Relaxed structures: amorphous Sb48Ga8Te44

A learned potential made each cell by melting and quenching, and DFT then relaxed it at 0 K.

A cell of the glass, with its volume free (8 Ga, 48 Sb and 44 Te atoms), relaxed in r2SCAN+rVV10:
100
Lattice="14.9489 0 0 0 14.9489 0 0 0 14.9489" pbc="T T T"
Sb 2.424 3.076 0.021
Te 6.999 4.385 0.227
Ga 3.072 9.186 0.439
Sb 2.187 12.848 0.395
Te 9.829 1.535 0.572
Ga 14.167 8.48 0.707
Te 8.853 11.877 0.698
Sb 12.797 13.144 1.115
Sb 5.376 1.883 1.347
Sb 1.462 5.509 1.26
Sb 10.467 9.399 1.29
Te 5.314 10.309 1.254
Ga 5.309 6.022 1.554
Sb 0.86 1.326 1.746
Te 12.347 7.1 2.078
Sb 8.902 3.66 2.247
Te 1.201 9.112 2.318
Sb 11.778 0.566 2.447
Ga 6.067 8.108 2.537
Te 14.211 3.579 2.564
Sb 7.688 14.538 2.592
Te 3.636 14.855 2.782
Te 8.618 7.605 2.875
Te 3.788 4.444 3.087
Sb 0.385 12.033 3.141
Te 11.821 10.899 3.736
Sb 6.976 2.086 3.81
Sb 5.688 13.097 4.191
Sb 10.102 13.866 4.23
Te 14.516 14.548 4.457
Sb 11.41 3.117 4.752
Te 4.573 8.401 4.801
Te 7.81 10.941 4.751
Sb 2.663 11.848 4.923
Sb 0.552 3.703 5.12
Te 0.768 6.487 5.083
Sb 3.408 1.346 5.254
Sb 4.185 5.689 5.649
Sb 10.112 9.519 5.638
Te 7.007 5.09 5.726
Te 10.947 5.735 5.742
Te 9.612 1.249 6.039
Sb 12.217 12.905 6.306
Sb 1.696 14.181 6.294
Ga 6.404 9.495 6.434
Te 5.366 14.643 6.54
Sb 13.23 3.602 6.952
Sb 1.487 10.11 6.955
Te 12.878 8.488 7.381
Te 14.096 1.046 7.842
Te 3.035 3.17 7.931
Sb 0.674 7.14 7.894
Te 7.833 7.838 7.925
Sb 6.908 3.262 7.979
Sb 10.569 11.149 7.987
Sb 11.244 0 8.174
Sb 14.568 11.934 8.201
Te 8.624 13.252 8.238
Te 5.611 11.126 8.362
Sb 10.643 6.18 8.651
Te 3.647 7.221 8.701
Sb 9.644 3.462 8.97
Sb 0.744 4.429 9.219
Sb 3.033 10.088 9.489
Sb 13.108 9.956 9.796
Ga 7.069 9.437 9.888
Te 5.674 0.512 10.119
Sb 6.408 5.215 10.09
Te 1.537 12.853 10.119
Ga 3.544 2.061 10.227
Te 12.722 5.145 10.522
Sb 13.277 1.576 10.724
Te 0.552 8.719 10.74
Ga 8.253 12.935 10.885
Te 12.55 13.738 10.935
Sb 2.319 6.119 11.001
Te 9.224 10.483 11.288
Te 1.204 1.186 11.447
Sb 8.683 4.202 11.596
Te 9.315 7.017 11.681
Te 4.387 4.033 11.8
Te 5.615 8.338 11.782
Te 9.343 0.16 11.953
Te 5.888 12.434 11.975
Sb 14.631 12.059 12.198
Sb 6.876 1.47 12.51
Sb 12.134 7.124 12.552
Sb 0.489 3.603 12.886
Sb 7.104 10.229 13.433
Te 2.32 10.759 13.418
Te 13.007 2.498 13.703
Te 3.451 14.884 13.662
Te 0.009 6.756 13.855
Sb 10.899 12.655 13.931
Te 12.627 10.122 14.116
Sb 14.808 14.317 14.332
Sb 6.103 14.425 14.507
Te 3.616 6.714 14.56
Sb 8.735 7.361 14.821
Sb 11.118 5.651 14.89

A cell of the glass, with its volume free (8 Ga, 48 Sb and 44 Te atoms), relaxed in r2SCAN+rVV10:
100
Lattice="15.0697 0 0 0 15.0697 0 0 0 15.0697" pbc="T T T"
Sb 12.746 6.404 0.015
Te 4.668 12.365 0.164
Sb 10.431 13.261 0.158
Te 15.061 7.895 0.78
Te 3.625 5.152 0.968
Te 7.918 5.362 1.254
Sb 9.893 9.203 1.439
Ga 8.193 1.02 1.607
Sb 5.388 7.148 2.047
Sb 11.732 11.351 1.964
Te 8.008 13.464 2.083
Sb 11.773 14.914 2.343
Te 5.935 2.089 2.474
Te 3.167 9.003 2.551
Sb 0.472 1.695 2.741
Te 10.188 2.097 2.904
Te 10.833 7.065 2.998
Sb 14.697 13.891 3.009
Sb 3.765 14.604 3.162
Te 0.595 5.641 3.266
Sb 7.439 4.109 3.777
Sb 5.007 11.021 3.801
Sb 10.218 12.949 3.883
Te 7.366 9.408 4.03
Te 14.509 9.795 4.045
Te 1.971 12.609 4.013
Ga 1.327 7.963 4.177
Te 13.471 2.676 4.522
Te 5.123 5.689 4.48
Te 2.629 1.678 4.582
Ga 12.447 8.273 4.583
Te 5.826 14.013 5.127
Sb 13.423 13.809 5.661
Sb 0.244 5.021 6.027
Te 11.131 9.975 6.247
Sb 6.396 7.933 6.274
Te 3.886 10.464 6.343
Sb 14.65 1.15 6.55
Te 8.629 6.221 6.601
Te 12.958 6.621 6.595
Te 2.184 7.17 6.564
Te 6.729 2.944 6.936
Te 8.736 14.072 6.913
Ga 4.391 12.923 7.037
Te 10.884 3.103 7.152
Sb 0.294 12.255 7.205
Sb 13.738 9.558 7.539
Ga 8.854 1.55 7.62
Te 2.224 14.381 7.727
Te 3.123 3.619 7.78
Ga 9.701 8.28 7.76
Sb 4.793 1.328 8.273
Te 7.687 9.935 8.252
Sb 12.788 1.734 8.735
Sb 4.899 5.728 8.677
Sb 11.694 14.13 8.707
Te 14.552 5.074 9.259
Sb 0.955 7.988 9.3
Ga 7.863 13.772 9.386
Te 5.364 13.037 9.483
Te 2.746 10.337 9.578
Sb 14.09 12.901 9.797
Te 11.076 7.329 9.869
Te 12.742 10.318 10.056
Te 8.431 1.206 10.215
Sb 9.696 4.782 10.435
Sb 6.623 8.294 10.412
Sb 1.701 4.029 10.588
Sb 6.388 4.247 10.683
Sb 3.06 6.6 10.722
Sb 2.564 14.341 10.842
Sb 9.346 12.17 10.94
Sb 4.474 2.079 11.131
Te 0.096 0.677 11.322
Sb 10.699 14.683 11.387
Te 11.693 3.247 11.823
Sb 1.479 11.704 11.754
Sb 9.213 8.625 11.858
Sb 5.828 10.695 11.855
Sb 14.982 8.647 12.093
Sb 13.445 6.139 12.281
Te 6.002 0.251 12.639
Sb 6.145 6.069 12.888
Te 12.485 12.776 13.037
Sb 9.026 5.999 13.054
Te 0.597 4.683 13.379
Sb 7.885 12.561 13.362
Sb 3.473 10.476 13.526
Ga 14.253 14.669 13.582
Sb 1.931 7.208 13.758
Sb 3.339 14.525 13.802
Te 8.783 1.52 14.131
Sb 11.503 8.805 14.132
Te 7.395 9.785 14.164
Sb 13.981 10.286 14.401
Sb 10.999 3.172 14.685
Sb 5.814 3.784 14.898
Te 13.43 1.703 15.014
Te 0.885 13.31 14.991
Te 2.976 1.878 15.05

A cell of the glass, with its volume free (8 Ga, 48 Sb and 44 Te atoms), relaxed in r2SCAN+rVV10:
100
Lattice="15.0533 0 0 0 15.0533 0 0 0 15.0533" pbc="T T T"
Sb 10.565 9.51 0.128
Te 2.817 0.45 0.198
Sb 3.774 12.606 0.214
Ga 5.231 1.547 0.302
Te 13.836 6.117 0.429
Te 3.93 9.416 0.49
Te 0.991 12.135 0.6
Sb 1.129 9.316 0.74
Sb 10.925 2.112 0.86
Te 2.451 5.478 1.105
Sb 7.846 9.437 1.41
Sb 5.245 5.294 1.462
Sb 11.065 6.315 1.484
Te 13.622 0.169 1.958
Sb 0.446 2.351 2.044
Te 12.693 10.002 2.012
Sb 8.976 0.54 2.458
Sb 8.105 3.262 2.594
Te 5.246 2.707 2.736
Sb 11.62 12.51 2.806
Te 4.913 12.801 2.804
Sb 11.348 4.01 3.232
Te 8.424 7.299 3.199
Sb 4.591 9.939 3.264
Sb 14.887 6.591 3.43
Te 9.029 11.825 3.703
Sb 14.115 3.921 4.03
Sb 12.183 7.66 4.056
Te 4.029 6.949 4.324
Ga 14.24 14.527 4.399
Te 1.86 14.861 4.403
Te 2.032 10.242 4.515
Te 10.009 1.249 5.077
Te 13.269 12.238 5.149
Sb 9.293 9.356 5.197
Te 2.386 3.682 5.283
Te 5.752 0.265 5.564
Te 10.841 5.493 5.694
Te 6.894 4.413 5.843
Sb 6.523 10.193 5.836
Sb 2.9 12.549 5.849
Ga 7.687 1.88 6.141
Sb 1.419 6.281 6.068
Te 13.529 1.387 6.175
Ga 1.149 1.578 6.309
Te 13.378 8.699 6.589
Sb 5.361 7.68 6.737
Sb 10.403 13.553 6.717
Ga 12.61 6.371 7.488
Sb 4.69 4.202 7.713
Te 0.77 12.235 7.73
Te 14.643 4.822 8.036
Sb 9.207 7.681 7.982
Te 10.223 10.878 7.958
Sb 4.893 1.257 8.207
Sb 8.627 4.901 8.202
Sb 2.936 8.656 8.2
Sb 12.779 14.475 8.226
Sb 7.873 13.977 8.277
Sb 7.371 10.944 8.47
Te 1.877 1.306 8.775
Te 7.804 1.679 8.815
Sb 14.83 9.025 9.294
Te 4.499 12.735 9.345
Ga 2.015 13.794 9.419
Te 11.187 1.355 9.529
Te 11.129 6.429 9.695
Sb 2.803 6.194 9.818
Te 6.351 5.018 9.937
Sb 7.371 8.523 10.039
Sb 15.023 6.356 10.481
Sb 12.204 9.567 10.556
Sb 3.886 10.178 10.556
Te 12.303 12.442 10.818
Sb 13.519 2.047 10.868
Te 8.43 13.493 11.094
Sb 1.14 10.573 11.411
Te 4.928 1.449 11.478
Sb 9.143 9.96 11.786
Te 1.274 13.908 11.916
Te 12.125 4.213 12.14
Sb 9.555 3.054 12.204
Sb 5.782 13.833 12.151
Te 3.831 7.068 12.324
Ga 2.589 0.967 12.642
Te 1.263 3.359 12.604
Te 9.194 7.189 12.734
Sb 0.872 8.261 13.028
Te 13.058 8.883 13.141
Sb 13.212 0.485 13.309
Te 6.74 10.436 13.325
Sb 10.337 0.611 13.48
Sb 13.081 12.538 13.489
Ga 3.109 4.904 13.703
Te 5.539 3.817 13.96
Sb 6.923 7.738 14.331
Te 10.41 12.335 14.626
Sb 14.088 3.339 14.723
Te 7.006 14.83 14.761
Sb 9.159 4.305 14.995

A cell of the glass, with its volume free (8 Ga, 48 Sb and 44 Te atoms), relaxed in r2SCAN+rVV10:
100
Lattice="15.0355 0 0 0 15.0355 0 0 0 15.0355" pbc="T T T"
Te 1.737 10.134 0.087
Te 3.818 7.112 0.209
Sb 10.463 2.956 0.352
Te 3.572 1.342 0.645
Sb 8.073 6.267 0.618
Sb 7.87 14.203 0.589
Sb 14.022 9.892 0.765
Sb 9.81 10.276 0.752
Te 14.199 7.142 1.079
Sb 0.416 13.986 1.148
Sb 5.494 10.535 1.221
Sb 12.96 3.82 1.545
Ga 1.666 6.617 1.789
Sb 5.812 2.508 1.922
Sb 10.641 0.024 2.215
Ga 4.867 8.24 2.424
Te 7.838 11.587 2.432
Te 1.749 4.118 2.471
Te 8.804 3.829 2.576
Ga 1.937 10.523 2.7
Te 10.558 8.344 2.799
Ga 12.496 1.732 3.14
Te 6.524 0.052 3.189
Te 3.693 12.387 3.164
Te 14.47 10.975 3.503
Sb 11.286 5.148 3.561
Te 6.481 6.622 3.605
Te 14.578 0.223 3.778
Te 2.54 8.182 3.781
Sb 10.81 12.785 4.004
Sb 8.98 1.238 4.308
Sb 4.594 3.66 4.327
Ga 8.472 8.158 4.441
Te 2.747 1.58 4.891
Sb 0.741 3.592 5.081
Te 13.593 6.675 5.262
Te 11.701 2.917 5.401
Ga 14.173 9.243 5.555
Sb 13.167 13.492 5.554
Te 7.835 10.189 5.945
Sb 3.554 11.782 5.93
Te 6.657 2.746 6.106
Te 9.445 6.265 6.145
Sb 5.178 9.336 6.145
Te 9.23 13.842 6.073
Sb 2.594 5.391 6.474
Sb 5.165 13.992 6.826
Ga 11.672 7.462 6.929
Te 11.967 10.145 6.856
Te 1.244 9.304 7.148
Sb 1.039 13.963 7.127
Sb 11.875 0.402 7.329
Te 14.609 1.258 7.925
Sb 0.707 6.7 8.202
Te 2.883 3.248 8.293
Ga 5.485 3.554 8.325
Te 5.637 6.198 8.261
Sb 12.872 4.378 8.728
Sb 6.587 12.243 8.697
Sb 8.905 3.535 8.751
Te 3.235 14.749 8.788
Sb 8.396 6.436 8.868
Te 4.991 9.868 8.904
Sb 13.544 9.854 9.374
Sb 0.331 12.22 9.38
Te 7.85 0.204 9.53
Te 11.835 6.904 9.502
Te 11.472 13.651 9.732
Te 9.057 10.046 10.198
Sb 2.602 7.349 10.287
Sb 6.811 2.774 10.544
Te 11.083 3.11 10.515
Te 14.829 3.933 10.735
Sb 5.146 13.309 10.92
Sb 14.093 14.346 10.897
Sb 2.947 11.387 11.181
Sb 3.046 4.634 11.264
Sb 11.557 10.957 11.347
Sb 9.786 0.186 11.649
Te 0.394 8.266 11.839
Te 5.792 5.684 11.941
Sb 9.061 7.987 12.134
Te 1.717 0.538 12.332
Sb 14.165 5.847 12.721
Te 4.65 9.623 12.657
Sb 6.696 11.623 12.736
Sb 14.122 12.183 12.809
Sb 4.986 0.852 13.18
Te 11.569 8.731 13.228
Te 9.704 12.98 13.465
Te 12.643 1.008 13.647
Te 9.73 5.08 13.573
Sb 1.87 12.85 13.567
Te 1.489 4.755 13.775
Te 7.674 1.59 13.92
Sb 7.573 8.959 14.499
Sb 5.223 13.339 14.599
Sb 0.37 1.512 14.675
Sb 5.626 4.937 14.681
Sb 12.749 13.568 15.024

A cell of the glass, with its volume free (8 Ga, 48 Sb and 44 Te atoms), relaxed in r2SCAN+rVV10:
100
Lattice="14.9947 0 0 0 14.9947 0 0 0 14.9947" pbc="T T T"
Sb 14.571 8.851 0.035
Te 2.309 0.323 0.145
Te 12.828 13.131 0.089
Sb 8.078 13.696 0.093
Sb 4.099 2.387 0.848
Ga 11.257 11.099 0.76
Te 1.913 12.096 1.157
Te 9.23 7.17 1.485
Sb 9.624 1.104 1.876
Te 14.279 5.474 1.89
Sb 1.784 9.319 1.897
Te 13.874 1.425 2.045
Ga 1.789 4.881 2.137
Te 12.772 9.644 2.321
Te 5.412 14.543 2.345
Sb 6.027 6.869 2.408
Te 9.417 11.966 2.399
Sb 13.661 13.686 2.718
Te 6.504 4.012 2.755
Te 5.622 10.212 2.981
Te 10.874 3.287 3.208
Te 2.642 2.713 3.288
Te 3.242 6.811 3.313
Ga 10.88 8.081 3.397
Sb 7.437 0.791 3.921
Sb 11.006 13.844 3.931
Ga 5.425 12.595 4.101
Sb 8.753 4.84 4.311
Ga 14.211 6.093 4.383
Ga 14.194 1.826 4.596
Te 9.326 9.608 4.891
Te 0.342 8.337 5.124
Te 11.713 6.336 5.167
Te 0.836 14.77 5.234
Sb 4.693 9.293 5.509
Te 3.238 12.043 5.515
Sb 4.317 4.885 5.586
Te 6.391 6.834 5.556
Te 7.527 13.3 5.624
Te 0.259 3.975 5.716
Te 12.225 12.025 5.829
Te 12.06 1.208 6.064
Te 4.599 1.062 6.287
Sb 8.403 2.774 6.302
Sb 13.185 8.628 7.007
Sb 13.639 13.994 7.235
Sb 1.968 1.32 7.392
Sb 2.346 6.192 7.399
Sb 8.741 8.208 7.352
Te 6.702 10.414 7.409
Sb 12.624 4.191 7.539
Sb 5.862 3.266 7.657
Ga 5.917 14.121 7.705
Te 14.944 10.711 8.125
Sb 4.093 12.176 8.225
Te 9.69 4.545 8.327
Sb 4.018 8.234 8.531
Te 9.757 0.337 8.6
Sb 9.84 12.365 8.696
Te 13.94 6.514 8.828
Sb 3.009 4.128 9.22
Te 1.946 14.07 9.184
Te 10.553 9.259 9.286
Sb 13.357 2.285 9.648
Sb 7.196 0.262 9.773
Sb 6.124 6.819 9.868
Te 12.163 13.182 10.083
Sb 2.41 9.694 10.453
Sb 13.568 10.765 10.603
Sb 0.43 4.018 10.67
Sb 10.986 6.341 10.722
Sb 3.59 0.725 10.941
Sb 7.643 3.713 10.905
Sb 7.057 9.401 10.919
Sb 7.923 12.657 10.919
Sb 11.527 3.485 11.544
Sb 4.017 5.686 11.498
Te 4.714 10.915 11.499
Te 0.546 12.302 12.052
Sb 9.286 1.851 12.453
Sb 8.669 6.065 12.471
Sb 1.612 2.132 12.592
Te 5.32 3.404 12.581
Te 14.174 0.724 12.797
Sb 9.93 13.433 12.831
Te 12.534 7.274 12.937
Te 1.749 8.207 12.864
Sb 14.667 5.347 13.219
Te 10.535 10.628 13.246
Sb 3.814 13.841 13.201
Te 6.269 0.208 13.38
Sb 7.796 9.004 13.768
Sb 12.967 3.074 13.956
Te 5.471 7.2 14.408
Ga 14.94 11.465 14.495
Sb 3.609 9.461 14.623
Te 2.684 4.624 14.693
Sb 10.214 5.055 14.805
Te 6.478 11.395 14.832
Sb 8.257 2.935 14.988

A cell of the glass, with its volume free (8 Ga, 48 Sb and 44 Te atoms), relaxed in r2SCAN+rVV10:
100
Lattice="15.1465 0 0 0 15.1465 0 0 0 15.1465" pbc="T T T"
Sb 5.871 9.225 0.034
Sb 6.072 14.795 0.056
Te 7.901 12.595 0.176
Sb 3.65 13.228 0.161
Sb 8.882 2.169 0.306
Sb 12.972 10.536 0.332
Sb 3.302 4.671 0.456
Te 6.367 6.164 0.99
Te 2.846 8.547 1.185
Te 0.66 4.986 1.594
Te 11.897 13.833 1.702
Te 4.329 2.489 1.891
Te 10.164 9.996 2.016
Te 1.221 0.382 2.135
Sb 11.067 1.845 2.193
Sb 6.883 3.736 2.294
Sb 6.627 10.787 2.322
Sb 0.341 8.847 2.612
Sb 3.876 11.67 2.581
Te 10.842 4.714 2.69
Ga 4.543 7.161 2.664
Sb 9.408 12.834 2.661
Te 8.529 0.75 2.984
Sb 14.924 2.585 3.064
Te 0.388 11.632 3.357
Sb 8.316 7.212 3.743
Te 3.075 5.513 4.068
Sb 13.302 13.647 4.24
Te 4.711 13.903 4.172
Te 5.898 8.601 4.388
Sb 11.874 9.525 4.401
Te 13.936 5.896 4.475
Sb 7.396 4.723 5.01
Sb 12.254 1.482 5.236
Sb 0.875 7.662 5.245
Sb 10.773 4.008 5.41
Sb 11.135 12.171 5.479
Te 5.01 2.023 5.686
Sb 1.045 3.183 5.659
Te 10.021 7.952 5.944
Ga 0.627 11.347 6.017
Ga 4.78 12.192 6.13
Sb 4.782 4.808 6.227
Te 3.023 10.234 6.248
Te 7.308 11.282 6.279
Sb 9.956 0.326 6.508
Sb 2.533 0.84 6.453
Te 14.132 9.378 6.693
Sb 12.887 5.214 6.988
Te 15.04 13.615 7.113
Sb 13.988 2.494 7.354
Sb 8.719 2.776 7.674
Sb 7.361 13.958 7.822
Sb 12.573 12.266 7.989
Sb 3.825 7.768 8.268
Te 6.639 9.427 8.27
Te 1.029 6.538 8.577
Te 4.699 13.288 8.573
Sb 11.417 14.783 8.895
Te 6.57 1.452 9.07
Te 2.726 1.83 9.174
Te 10.089 10.656 9.396
Te 10.522 3.1 9.782
Te 4.942 5.622 9.957
Ga 5.334 11.056 9.958
Sb 9.182 13.279 10.086
Te 8.847 6.614 10.191
Te 14.216 10.068 10.423
Sb 0.43 0.75 10.451
Te 12.682 6.256 10.526
Sb 2.06 4.712 10.653
Ga 14.891 7.543 10.733
Sb 3.37 9.351 10.674
Te 14.394 3.343 10.943
Te 2.142 12.858 11.062
Sb 7.436 8.655 11.513
Ga 11.715 10.025 11.455
Sb 7.982 0.946 11.556
Ga 9.052 4.44 11.598
Ga 0.071 11.76 12.128
Sb 6.69 12.007 12.095
Sb 4.92 7.388 12.192
Te 13.243 13.557 12.239
Sb 5.609 14.669 12.314
Sb 11.197 7.626 12.488
Sb 11.801 1.716 12.659
Te 6.9 3.337 12.656
Te 1.338 6.748 12.667
Sb 1.954 15.118 12.818
Sb 11.34 11.781 13.41
Te 2.193 3.071 13.533
Sb 4.34 11.066 13.518
Te 10.781 4.206 13.634
Sb 14.804 4.407 13.733
Te 9.9 15.081 13.96
Te 8.546 8.871 14.117
Te 13.157 7.873 14.552
Te 0.58 11.219 14.579
Sb 14.942 14.385 14.759
Te 13.563 1.852 14.886
